Relaxed structures from a DFT study of these cases:
- a Si dangling bond (backed by three N) with P in place of the Si near the interface of Si3N4 on the polar faces of GaN
- a Si dangling bond (backed by three N) near the interface of Si3N4 on the polar faces of GaN

They can include metastable forms and reference structures, such as a clean host or a free molecule. Learned potentials proposed many of the starting structures, and made any amorphous part.

A periodic cell (Ga75H20N146PSi49, charge -2), relaxed in r2SCAN:
291
Lattice="11.4786 0 0 -0.4415 11.4701 0 -0.2932 -0.2245 23.9293" pbc="T T T"
H 8.232 7.361 0.023
H 7.292 10.309 0.034
N 10.171 1.228 0.435
N 0.072 6.641 0.564
N 9.222 4.419 0.7
N 6.197 5.069 0.722
N 7.006 1.992 0.786
N 3.808 2.7 0.795
N 0.757 3.577 0.85
N 10.576 9.66 0.8
N 4.312 11.101 0.794
N 1.708 0.436 0.908
N 3.066 5.803 0.912
N 5.296 8.107 0.897
N 2.192 8.871 0.852
N 8.385 7.42 1.038
N 7.434 10.433 1.025
Ga 8.749 2.53 1.224
Ga 5.686 3.26 1.202
Ga 0.414 1.69 1.348
Ga 4.794 6.261 1.345
Ga 9.252 10.985 1.317
Ga 6.536 0.305 1.421
Ga 2.599 4.093 1.426
Ga 10.972 4.895 1.431
Ga 7.879 5.598 1.444
Ga 1.805 7.049 1.386
Ga 10.192 7.868 1.371
Ga 0.869 10.19 1.407
Ga 3.403 0.922 1.465
Ga 3.946 9.348 1.502
Ga 7.03 8.637 1.569
N 0.366 1.756 3.344
N 8.814 2.522 3.262
N 5.665 3.295 3.283
N 10.146 7.871 3.347
N 9.24 10.952 3.308
N 6.548 0.217 3.391
N 3.496 0.965 3.421
N 2.584 4.014 3.393
N 10.99 4.852 3.358
N 7.911 5.569 3.407
N 4.838 6.339 3.366
N 1.71 7.111 3.376
N 3.928 9.379 3.426
N 0.835 10.135 3.387
N 7.02 8.637 3.483
Ga 7.009 2.036 3.897
Ga 3.055 5.818 3.947
Ga 1.699 0.471 3.975
Ga 10.1 1.256 3.984
Ga 3.937 2.764 3.986
Ga 0.824 3.524 3.986
Ga 9.228 4.283 3.977
Ga 6.124 5.043 3.973
Ga -0.029 6.616 4.032
Ga 8.376 7.352 4.009
Ga 5.249 8.09 4.05
Ga 2.143 8.877 4.031
Ga 10.55 9.665 3.989
Ga 7.469 10.452 4
Ga 4.366 11.175 4.049
N 7.015 2.005 5.904
N 9.231 4.284 5.941
N 6.127 5.044 5.944
N 3.037 5.816 5.937
N 1.7 0.47 5.963
N 10.102 1.236 5.959
N 3.919 2.758 5.96
N 0.824 3.521 5.954
N -0.051 6.593 5.983
N 8.359 7.362 5.966
N 5.24 8.107 5.995
N 2.144 8.888 5.985
N 10.542 9.663 5.954
N 7.466 10.432 5.962
N 4.357 11.171 6.001
Ga 7.894 5.565 6.545
Ga 6.572 0.231 6.583
Ga 3.46 0.984 6.603
Ga 0.391 1.744 6.614
Ga 8.766 2.504 6.57
Ga 5.687 3.259 6.57
Ga 2.594 4.035 6.58
Ga 10.993 4.796 6.589
Ga 4.798 6.306 6.582
Ga 1.731 7.092 6.59
Ga 10.115 7.89 6.604
Ga 7.017 8.639 6.569
Ga 3.911 9.383 6.609
Ga 0.823 10.165 6.62
Ga 9.226 10.925 6.609
N 8.762 2.503 8.534
N 5.674 3.245 8.534
N 11 4.796 8.547
N 7.886 5.574 8.494
N 4.796 6.295 8.541
N 1.726 7.094 8.539
N 7.004 8.636 8.521
N 6.555 0.204 8.555
N 3.453 0.976 8.569
N 0.394 1.735 8.595
N 2.585 4.026 8.55
N 10.117 7.912 8.56
N 3.9 9.365 8.553
N 0.824 10.154 8.597
N 9.22 10.915 8.576
Ga 9.209 4.307 9.119
Ga 6.136 5.023 9.148
Ga -0.046 6.607 9.139
Ga 8.34 7.36 9.118
Ga 5.241 8.088 9.135
Ga 10.09 1.235 9.19
Ga 6.996 1.987 9.181
Ga 3.905 2.758 9.207
Ga 0.842 3.52 9.235
Ga 3.022 5.805 9.193
Ga 2.142 8.865 9.222
Ga 7.447 10.405 9.186
Ga 4.325 11.15 9.169
Ga 1.714 0.45 9.276
Ga 10.552 9.686 9.288
N 9.198 4.342 11.047
N 8.345 7.377 11.037
N 10.063 1.243 11.131
N 6.144 4.986 11.103
N 3.006 5.804 11.141
N -0.06 6.636 11.061
N 5.247 8.05 11.075
N 4.278 11.096 11.108
N 6.992 1.962 11.152
N 3.897 2.759 11.164
N 0.829 3.528 11.234
N 2.148 8.832 11.181
N 7.428 10.396 11.158
N 1.716 0.426 11.257
N 10.554 9.742 11.325
Ga 6.475 0.158 11.721
Ga 8.773 2.566 11.691
Ga 10.961 4.867 11.654
Ga 7.872 5.623 11.717
Ga 4.799 6.253 11.701
Ga 10.091 7.896 11.742
Ga 6.999 8.587 11.708
Ga 0.352 1.711 11.846
Ga 5.667 3.218 11.776
Ga 1.674 7.049 11.821
Ga 3.933 9.285 11.754
Ga 3.486 0.965 11.86
Ga 2.604 4.053 11.921
Ga 9.125 11.001 11.873
Ga 0.932 10.103 12.015
H 3.716 1.104 13.433
H 0.207 1.516 13.381
N 8.942 2.941 13.541
N 6.098 -0.008 13.551
N 10.787 5.188 13.585
N 8.077 5.765 13.635
N 5.01 6.099 13.594
N 9.989 7.807 13.639
N 6.98 8.272 13.596
N 1.391 7.111 13.741
N 4.052 8.673 13.743
N 2.94 4.277 13.792
N 9.022 -0.025 13.926
N 5.574 3.129 13.863
H -0.023 4.521 14.008
N 1.56 9.794 13.957
H 6.544 3.384 14.085
Si 9.146 4.56 14.084
H 4.25 9.607 14.136
Si 8.392 7.408 14.166
Si 5.489 7.604 14.201
Si -0.227 6.821 14.279
Si 4.543 4.649 14.353
H 0.447 2.642 14.453
Si 2.377 8.315 14.49
H 9.321 10.951 14.48
Si 5.608 1.322 14.596
Si 6.955 11.157 14.626
Si 8.837 1.7 14.701
N 0.546 3.388 15.145
N 7.264 1.361 15.273
Si 2.169 3.897 15.268
Si 0.879 10.567 15.253
N 1.508 0.776 15.481
N 9.198 4.302 15.747
N 10.654 10.615 15.669
N 3.365 2.723 15.825
N 4.651 0.449 15.896
N 10.103 1.813 15.883
N 5.681 7.639 15.907
N 8.452 7.831 15.874
N 6.586 10.165 15.94
N -0.407 6.758 16.023
N 4.688 4.833 16.074
Si 10.609 3.434 16.178
N 2.789 8.01 16.168
Si -0.111 0.775 16.275
Si 3.009 1.161 16.253
H 9.02 5.074 16.376
N 1.939 5.239 16.398
Si 7.023 8.574 16.464
Si 9.787 7.544 16.926
Si 4.361 7.9 16.913
N 1.263 9.989 16.889
Si 5.257 10.86 16.945
Si 4.549 3.335 16.96
H 6.491 2.104 17.107
Si 3.432 5.373 17.216
Si 0.487 5.722 17.169
Si -0.391 10.166 17.299
N 4.221 9.559 17.507
N 11.069 4.174 17.617
Si 2.495 9.146 17.609
N 5.721 2.396 17.705
N 2.548 1.316 17.884
H 6.808 6.043 17.884
N 10.276 8.887 17.944
N -0.163 0.291 17.99
N 9.393 6.392 18.118
N 4.056 6.672 18.112
N 6.754 0.121 18.205
N 3.483 3.962 18.174
N 7.047 8.758 18.168
H 2.002 0.577 18.3
N 0.592 6.726 18.59
Si 7.919 5.959 18.847
H 8.615 2.147 18.926
Si 2.739 2.656 18.928
Si 7.302 10.367 18.897
N 9.619 2.182 19.068
Si 10.034 3.862 19.059
Si 5.735 1.326 19.206
N 2.098 8.825 19.336
Si 10.316 0.655 19.394
N 8.335 4.389 19.358
Si 10.573 6.462 19.413
N 8.938 10.65 19.468
Si 6.498 8.103 19.747
Si 10.071 9.262 19.656
N 4.066 2.117 19.887
Si 4.298 6.213 19.86
Si 1.611 7.236 19.935
N 1.444 2.97 20.034
N 4.482 11.252 19.983
N 5.422 4.83 20.128
N 10.974 4.91 20.078
N 2.566 5.832 20.256
N 7.505 6.856 20.283
N 9.894 7.734 20.336
N 4.888 7.88 20.286
N 6.625 9.727 20.343
N 2.122 0.286 20.498
N 6.41 2.411 20.458
Si 7.06 3.982 20.458
N -0.054 9.865 20.588
Si 1.7 10.023 20.602
Si 1.208 4.606 20.652
Si 3.766 0.668 20.789
Si 4.747 9.667 20.839
Si 4.816 3.356 20.865
N 10.936 0.906 21.09
Si 1.082 1.535 21.061
H -0.416 10.679 21.098
Si 8.695 7.369 21.537
H 0.157 8.184 21.511
N 0.725 7.337 21.552
N 3.085 9.788 21.733
Si 7.248 10.097 21.93
N 8.33 0.298 22.131
N 7.43 4.308 22.132
N 3.917 3.627 22.198
H 7.513 0.892 22.314
N 0.795 4.781 22.347
N 8.272 8.813 22.317
N 9.615 6.042 22.385
N 5.504 10.103 22.432
N 4.004 0.886 22.469
Si 9.777 1.258 22.485
N 10.095 3.023 22.522
N 1.479 2.125 22.609
Si -0.117 6.212 22.66
Si 8.982 4.429 22.843
P 6.384 5.522 22.946
Si 3.257 2.353 22.993
Si 4.015 10.791 22.968
Si 0.322 3.308 23.051
H 10.202 9.409 23.708
H 5.059 7.958 23.806
H 1.959 8.648 23.759

A periodic cell (Ga75H20N146PSi49, charge -2), relaxed in r2SCAN:
291
Lattice="11.4786 0 0 -0.4415 11.4701 0 -0.2932 -0.2245 23.9293" pbc="T T T"
H 7.262 10.383 0.044
N 10.143 1.298 0.487
N 0.047 6.639 0.54
N 9.263 4.346 0.647
N 3.945 2.734 0.844
N 6.132 4.999 0.827
N 2.178 8.871 0.846
N 10.549 9.665 0.791
N 4.316 11.1 0.797
N 1.705 0.465 0.864
N 7.027 1.952 0.867
N 8.336 7.348 0.922
N 5.289 8.115 0.904
N 0.965 3.613 0.971
N 3.079 5.795 0.954
N 7.436 10.413 1.037
Ga 0.411 1.728 1.333
Ga 8.765 2.495 1.27
Ga 10.15 7.853 1.336
Ga 9.242 11.031 1.298
Ga 3.406 0.942 1.436
Ga 5.768 3.208 1.401
Ga 11.017 4.851 1.408
Ga 7.889 5.519 1.354
Ga 4.803 6.283 1.354
Ga 1.797 7.04 1.375
Ga 0.856 10.211 1.382
Ga 6.539 0.275 1.473
Ga 7.03 8.613 1.545
Ga 3.936 9.349 1.499
Ga 2.73 4.092 1.564
N 0.378 1.762 3.347
N 8.819 2.518 3.308
N 10.998 4.842 3.346
N 7.916 5.556 3.341
N 10.13 7.864 3.31
N 9.24 10.956 3.306
N 6.549 0.201 3.434
N 3.498 0.969 3.41
N 5.689 3.273 3.397
N 4.842 6.348 3.4
N 1.707 7.109 3.372
N 3.923 9.38 3.426
N 0.832 10.143 3.367
N 2.633 4.016 3.494
N 7.028 8.625 3.463
Ga 1.702 0.475 3.971
Ga 10.117 1.254 3.99
Ga 7.038 2.01 3.957
Ga 0.839 3.525 3.992
Ga 9.232 4.286 3.971
Ga 6.137 5.056 3.985
Ga 3.066 5.84 3.984
Ga -0.036 6.613 4.011
Ga 8.371 7.332 3.986
Ga 2.135 8.88 4.02
Ga 10.545 9.664 3.964
Ga 7.481 10.436 4.001
Ga 3.954 2.74 4.056
Ga 5.253 8.099 4.051
Ga 4.356 11.171 4.057
N 7.023 1.996 5.946
N 9.23 4.289 5.941
N 8.356 7.355 5.949
N 10.54 9.66 5.938
N 1.702 0.472 5.963
N 10.11 1.235 5.969
N 3.923 2.75 6.01
N 0.824 3.525 5.964
N 6.134 5.049 5.958
N 3.035 5.828 5.966
N -0.056 6.596 5.969
N 5.241 8.116 5.999
N 2.139 8.892 5.978
N 7.469 10.425 5.966
N 4.352 11.172 6.011
Ga 6.572 0.22 6.593
Ga 3.456 0.976 6.625
Ga 0.394 1.746 6.619
Ga 8.778 2.506 6.579
Ga 5.697 3.262 6.587
Ga 2.592 4.04 6.591
Ga 10.991 4.801 6.587
Ga 7.897 5.567 6.553
Ga 4.803 6.315 6.588
Ga 1.721 7.101 6.591
Ga 10.11 7.89 6.591
Ga 7.02 8.636 6.567
Ga 3.905 9.383 6.609
Ga 0.817 10.167 6.614
Ga 9.229 10.924 6.606
N 8.764 2.507 8.543
N 5.674 3.25 8.548
N 10.994 4.803 8.548
N 7.884 5.578 8.501
N 4.792 6.301 8.546
N 1.714 7.104 8.54
N 7.001 8.637 8.52
N 6.551 0.203 8.565
N 3.447 0.977 8.584
N 0.392 1.74 8.602
N 2.579 4.032 8.561
N 10.108 7.917 8.551
N 3.891 9.368 8.555
N 0.816 10.162 8.595
N 9.218 10.919 8.576
Ga 9.206 4.311 9.124
Ga 6.131 5.03 9.15
Ga -0.057 6.614 9.137
Ga 8.335 7.365 9.119
Ga 5.236 8.095 9.133
Ga 10.089 1.238 9.193
Ga 6.996 1.989 9.184
Ga 3.901 2.764 9.208
Ga 0.835 3.527 9.237
Ga 3.013 5.816 9.189
Ga 2.131 8.873 9.223
Ga 7.446 10.406 9.185
Ga 4.32 11.152 9.171
Ga 1.708 0.454 9.282
Ga 10.546 9.689 9.284
N 8.334 7.384 11.037
N 10.057 1.249 11.138
N 9.187 4.347 11.052
N 6.132 4.994 11.103
N 2.99 5.817 11.138
N -0.077 6.647 11.059
N 5.235 8.061 11.071
N 4.27 11.104 11.108
N 6.987 1.968 11.157
N 3.889 2.768 11.166
N 0.816 3.537 11.24
N 2.131 8.845 11.184
N 7.424 10.399 11.157
N 1.711 0.438 11.266
N 10.544 9.75 11.324
Ga 6.47 0.161 11.712
Ga 8.766 2.571 11.697
Ga 10.947 4.879 11.651
Ga 7.859 5.63 11.714
Ga 4.785 6.264 11.69
Ga 10.075 7.906 11.745
Ga 6.987 8.592 11.706
Ga 3.92 9.294 11.749
Ga 0.344 1.719 11.85
Ga 5.66 3.227 11.773
Ga 1.656 7.061 11.818
Ga 3.485 0.975 11.855
Ga 2.593 4.064 11.913
Ga 9.117 11.007 11.872
Ga 0.915 10.117 12.019
H 3.763 1.126 13.436
H 0.203 1.505 13.386
N 6.087 -0.018 13.537
N 8.937 2.948 13.554
N 10.764 5.208 13.58
N 8.051 5.767 13.632
N 4.989 6.112 13.58
N 9.955 7.823 13.643
N 6.956 8.277 13.592
N 1.353 7.142 13.737
N 4.02 8.692 13.732
N 2.928 4.29 13.78
N 9.008 -0.011 13.933
N 5.557 3.135 13.852
H -0.039 4.544 13.995
N 1.516 9.833 13.963
H 6.526 3.38 14.089
Si 9.127 4.574 14.083
H 4.225 9.624 14.127
Si 8.362 7.409 14.166
Si 5.458 7.618 14.19
Si 4.533 4.66 14.336
Si -0.261 6.84 14.281
H 0.436 2.645 14.419
Si 2.337 8.353 14.476
H 9.305 10.964 14.489
Si 5.558 1.308 14.566
Si 6.936 11.155 14.618
Si 8.807 1.705 14.707
N 0.531 3.396 15.108
N 7.23 1.359 15.265
Si 2.155 3.905 15.25
Si 0.84 10.589 15.276
N 1.478 0.794 15.545
N 9.196 4.327 15.75
N 10.61 10.645 15.687
N 3.332 2.72 15.805
N 4.614 0.424 15.871
N 10.062 1.837 15.926
N 5.635 7.643 15.895
N 8.414 7.802 15.879
N 6.563 10.143 15.913
N -0.453 6.755 16.029
Si 10.611 3.455 16.138
N 4.68 4.834 16.055
N 2.736 8.062 16.143
Si -0.141 0.794 16.306
Si 2.995 1.171 16.294
H 9.013 5.09 16.39
N 1.933 5.262 16.369
Si 6.989 8.554 16.462
Si 4.515 3.337 16.929
Si 4.305 7.925 16.882
N 1.206 10.002 16.909
Si 5.237 10.835 16.907
H 6.406 2.039 17.021
Si 9.721 7.506 16.962
Si 0.501 5.771 17.148
Si 3.428 5.39 17.199
Si -0.45 10.171 17.312
N 4.187 9.573 17.496
N 5.643 2.32 17.634
N -0.362 4.146 17.59
Si 2.458 9.171 17.612
H 6.792 5.811 17.904
N -0.216 0.319 18.013
N 2.612 1.343 17.954
N 10.219 8.885 17.954
N 3.474 3.979 18.136
N 3.972 6.728 18.072
N 6.772 0.07 18.163
N 9.319 6.337 18.155
N 7.036 8.727 18.163
H 8.985 2.042 18.289
H 2.075 0.606 18.384
N 0.542 6.786 18.561
Si 7.835 5.781 18.939
Si 7.306 10.325 18.904
Si 2.805 2.713 18.993
Si 10.175 3.922 19.028
Si 5.742 1.236 19.106
N 9.466 2.121 19.196
N 2.057 8.888 19.344
N 8.497 4.282 19.388
Si 10.537 6.482 19.393
Si 10.36 0.609 19.489
N 8.942 10.633 19.519
Si 6.481 8.06 19.747
Si 10.063 9.261 19.677
Si 4.203 6.283 19.83
Si 1.537 7.316 19.938
N 4.475 11.282 19.943
N 4.119 2.251 20.015
N 1.476 3.062 20.041
N -0.435 4.95 20.078
N 5.239 5.013 20.077
N 6.533 2.329 20.201
N 2.49 5.924 20.223
N 4.846 7.931 20.244
Si 8.08 2.901 20.325
N 7.472 6.792 20.288
N 9.875 7.733 20.348
N 6.647 9.687 20.35
N 2.169 0.372 20.566
N -0.059 9.934 20.586
Si 1.712 10.105 20.622
Si 5.214 3.479 20.702
Si 1.251 4.694 20.655
Si 3.837 0.746 20.82
Si 4.754 9.67 20.824
N 10.979 1.046 21.096
Si 1.165 1.664 21.125
H -0.439 10.705 21.147
Si 8.67 7.254 21.5
H 0.103 8.252 21.546
N 0.671 7.409 21.565
N 3.1 9.846 21.731
N 8.501 2.842 21.943
Si 7.277 10 21.957
N 8.413 0.142 22.195
N 9.586 5.878 22.317
H 7.589 0.698 22.447
Si 9.707 1.506 22.443
N 4.753 3.583 22.384
N 0.977 4.918 22.369
N 8.195 8.624 22.36
N 5.521 10.058 22.425
N 4.198 0.923 22.476
N 1.895 2.329 22.57
Si -0.119 6.216 22.649
N 10.663 3.04 22.747
Si 9.293 4.144 22.792
P 5.677 5.059 22.912
Si 3.633 2.438 23.032
Si 4.072 10.796 22.972
Si 0.741 3.431 23.176
H 10.188 9.425 23.699
H 7.98 7.316 23.842
H 5.031 7.905 23.81
H 1.954 8.647 23.753

A periodic cell (Ga75H20N146PSi49, charge -1, net moment 1 μB), relaxed in r2SCAN:
291
Lattice="11.4786 0 0 -0.4415 11.4701 0 -0.2932 -0.2245 23.9293" pbc="T T T"
H 7.251 10.319 0.033
N 10.18 1.23 0.489
N 0.046 6.635 0.565
N 9.244 4.378 0.659
N 7.015 1.957 0.838
N 3.892 2.725 0.835
N 6.067 5.003 0.776
N 2.171 8.865 0.844
N 10.542 9.638 0.794
N 4.312 11.101 0.785
N 1.697 0.445 0.853
N 0.866 3.584 0.907
N 3.06 5.791 0.926
N 8.309 7.352 0.914
N 5.267 8.099 0.912
N 7.426 10.405 1.024
Ga 8.755 2.51 1.241
Ga 10.136 7.834 1.345
Ga 9.236 10.978 1.331
Ga 3.392 0.921 1.442
Ga 0.425 1.702 1.377
Ga 5.726 3.189 1.387
Ga 10.988 4.868 1.423
Ga 7.85 5.533 1.359
Ga 1.783 7.04 1.387
Ga 0.846 10.194 1.386
Ga 6.535 0.273 1.46
Ga 2.652 4.088 1.516
Ga 4.749 6.295 1.454
Ga 3.92 9.355 1.496
Ga 7.008 8.611 1.555
N 8.809 2.51 3.277
N 10.981 4.837 3.349
N 7.881 5.548 3.326
N 10.108 7.852 3.313
N 9.225 10.943 3.311
N 6.537 0.197 3.416
N 3.481 0.96 3.405
N 0.366 1.751 3.355
N 5.668 3.267 3.372
N 4.817 6.337 3.423
N 1.694 7.102 3.375
N 3.91 9.376 3.42
N 0.817 10.134 3.366
N 2.597 4.009 3.452
N 7.007 8.618 3.464
Ga 7.023 2.004 3.948
Ga 1.69 0.46 3.987
Ga 10.098 1.246 3.994
Ga 3.925 2.739 4.04
Ga 0.816 3.519 4.005
Ga 9.212 4.278 3.963
Ga 6.117 5.038 4.002
Ga 3.03 5.821 4
Ga -0.052 6.609 4.019
Ga 8.35 7.325 3.993
Ga 2.123 8.875 4.027
Ga 10.533 9.651 3.976
Ga 7.461 10.43 4.009
Ga 5.234 8.102 4.066
Ga 4.346 11.168 4.058
N 7.008 1.994 5.931
N 9.212 4.285 5.927
N 8.339 7.349 5.946
N 10.526 9.655 5.939
N 1.687 0.466 5.965
N 10.093 1.231 5.962
N 3.905 2.75 5.992
N 0.808 3.52 5.964
N 6.117 5.042 5.956
N 3.018 5.818 5.965
N -0.071 6.592 5.969
N 5.224 8.111 6.001
N 2.126 8.887 5.977
N 7.454 10.421 5.964
N 4.34 11.169 6.005
Ga 6.559 0.218 6.595
Ga 3.444 0.974 6.624
Ga 0.378 1.741 6.624
Ga 8.761 2.503 6.579
Ga 5.678 3.254 6.588
Ga 2.576 4.032 6.601
Ga 10.974 4.797 6.588
Ga 7.883 5.561 6.558
Ga 4.785 6.309 6.595
Ga 1.706 7.098 6.597
Ga 10.095 7.886 6.596
Ga 7.004 8.631 6.573
Ga 3.89 9.382 6.615
Ga 0.804 10.161 6.622
Ga 9.214 10.92 6.609
N 8.751 2.507 8.536
N 5.66 3.247 8.542
N 10.981 4.801 8.544
N 7.871 5.576 8.498
N 4.779 6.299 8.545
N 1.704 7.103 8.54
N 10.096 7.916 8.549
N 6.988 8.637 8.519
N 6.539 0.204 8.56
N 3.435 0.977 8.579
N 0.379 1.738 8.6
N 2.567 4.029 8.562
N 3.879 9.368 8.554
N 0.804 10.16 8.595
N 9.205 10.919 8.572
Ga 9.193 4.31 9.126
Ga -0.069 6.613 9.137
Ga 8.323 7.364 9.12
Ga 5.223 8.094 9.136
Ga 10.075 1.238 9.195
Ga 6.985 1.989 9.186
Ga 3.889 2.762 9.212
Ga 0.821 3.525 9.241
Ga 6.118 5.028 9.152
Ga 3.001 5.814 9.194
Ga 2.12 8.872 9.227
Ga 7.434 10.406 9.186
Ga 4.309 11.152 9.173
Ga 1.697 0.453 9.284
Ga 10.534 9.689 9.286
N 8.324 7.387 11.034
N 10.047 1.253 11.136
N 9.178 4.35 11.05
N 6.122 4.996 11.102
N 2.982 5.818 11.138
N -0.084 6.649 11.055
N 5.225 8.062 11.071
N 4.261 11.106 11.107
N 6.978 1.971 11.154
N 3.88 2.769 11.166
N 0.806 3.538 11.239
N 2.123 8.849 11.185
N 7.415 10.402 11.154
N 1.702 0.44 11.265
N 10.535 9.754 11.32
Ga 6.461 0.164 11.71
Ga 8.757 2.575 11.699
Ga 10.939 4.882 11.65
Ga 7.849 5.633 11.712
Ga 4.776 6.265 11.694
Ga 10.067 7.91 11.738
Ga 6.977 8.596 11.703
Ga 5.652 3.228 11.775
Ga 1.649 7.064 11.817
Ga 3.912 9.296 11.75
Ga 3.476 0.977 11.857
Ga 0.335 1.72 11.85
Ga 2.585 4.066 11.914
Ga 9.108 11.01 11.873
Ga 0.905 10.12 12.02
H 3.758 1.129 13.438
H 0.195 1.505 13.386
N 6.081 -0.012 13.535
N 8.928 2.957 13.554
N 10.758 5.218 13.576
N 8.045 5.779 13.628
N 4.983 6.116 13.584
N 9.952 7.834 13.634
N 6.948 8.286 13.588
N 1.352 7.15 13.733
N 4.015 8.698 13.734
N 2.926 4.291 13.779
N 9.004 -0.003 13.932
N 5.553 3.139 13.853
H -0.045 4.553 13.991
N 1.507 9.841 13.969
H 6.523 3.383 14.088
Si 9.12 4.585 14.079
H 4.222 9.631 14.125
Si 8.358 7.422 14.156
Si 5.453 7.623 14.19
Si 4.53 4.662 14.339
Si -0.264 6.851 14.272
H 0.428 2.652 14.413
Si 2.332 8.361 14.475
H 9.3 10.973 14.489
Si 5.554 1.315 14.562
Si 6.933 11.162 14.613
Si 8.8 1.715 14.71
N 0.524 3.404 15.101
Si 2.148 3.909 15.246
N 7.223 1.364 15.266
Si 0.838 10.605 15.281
N 1.473 0.811 15.547
N 9.192 4.344 15.744
N 10.61 10.664 15.702
N 3.328 2.728 15.809
N 4.61 0.429 15.87
N 10.054 1.85 15.929
N 5.634 7.644 15.898
N 8.417 7.829 15.865
N 6.555 10.145 15.904
N -0.447 6.779 16.021
Si 10.604 3.47 16.131
N 4.677 4.838 16.061
N 2.736 8.071 16.146
Si -0.146 0.816 16.313
Si 2.992 1.179 16.293
H 9.008 5.106 16.384
N 1.927 5.27 16.362
Si 6.989 8.56 16.455
Si 4.504 3.342 16.938
Si 9.731 7.545 16.939
Si 4.306 7.929 16.883
N 1.216 10.028 16.922
Si 5.234 10.835 16.892
H 6.393 2.051 17.012
Si 0.493 5.778 17.139
Si 3.418 5.397 17.192
Si -0.439 10.201 17.322
N 4.194 9.576 17.503
N 5.633 2.317 17.64
N -0.366 4.165 17.58
Si 2.461 9.174 17.608
H 6.746 5.951 17.908
N -0.222 0.344 18.033
N 2.61 1.353 17.955
N 10.229 8.911 17.95
N 6.802 0.07 18.143
N 3.46 3.992 18.142
N 9.313 6.391 18.129
N 3.96 6.732 18.076
N 7.048 8.734 18.161
H 2.079 0.609 18.379
H 8.952 2.062 18.431
N 0.537 6.784 18.563
Si 7.834 5.841 18.89
Si 7.328 10.326 18.887
Si 2.765 2.729 18.985
Si 10.134 3.919 18.996
Si 5.801 1.219 19.078
N 8.436 4.286 19.197
N 9.504 2.166 19.295
N 2.078 8.868 19.343
Si 10.519 6.495 19.37
Si 10.354 0.626 19.515
N 8.95 10.642 19.544
Si 6.49 8.068 19.747
Si 10.087 9.273 19.669
Si 4.185 6.289 19.82
N 4.935 -0.152 19.927
Si 1.528 7.305 19.941
N 1.399 3.042 20.019
N 4.032 2.307 20.065
N 5.225 5.031 20.12
N 10.969 4.96 20.068
N 6.494 2.333 20.205
N 2.464 5.901 20.238
N 7.491 6.808 20.298
N 9.893 7.751 20.339
N 4.855 7.94 20.252
N 6.647 9.714 20.337
Si 7.955 3.124 20.37
N 2.189 0.353 20.541
Si 1.176 4.682 20.634
N -0.025 9.909 20.58
Si 1.736 10.087 20.606
Si 5.171 3.479 20.684
Si 3.842 0.772 20.794
Si 4.769 9.695 20.809
Si 1.178 1.624 21.094
H -0.394 10.688 21.136
N 11.024 0.935 21.159
Si 8.693 7.316 21.495
N 0.684 7.407 21.59
H 0.125 8.256 21.569
N 3.128 9.851 21.721
N 7.991 3.533 21.945
Si 7.283 10.064 21.93
N 8.426 0.257 22.185
N 8.222 8.71 22.342
N 4.671 3.606 22.399
N 0.854 4.865 22.352
N 9.587 5.981 22.372
N 5.544 10.12 22.413
H 7.632 0.815 22.525
N 4.17 0.938 22.466
Si 9.872 1.271 22.564
N 1.81 2.311 22.561
N 10.441 2.971 22.634
Si -0.138 6.241 22.668
Si 9.196 4.25 22.787
Si 3.546 2.414 23.033
P 5.413 5.053 22.96
Si 4.072 10.813 22.958
Si 0.573 3.371 23.112
H 10.164 9.396 23.702
H 7.968 7.322 23.836
H 4.999 7.892 23.819
H 1.939 8.633 23.75
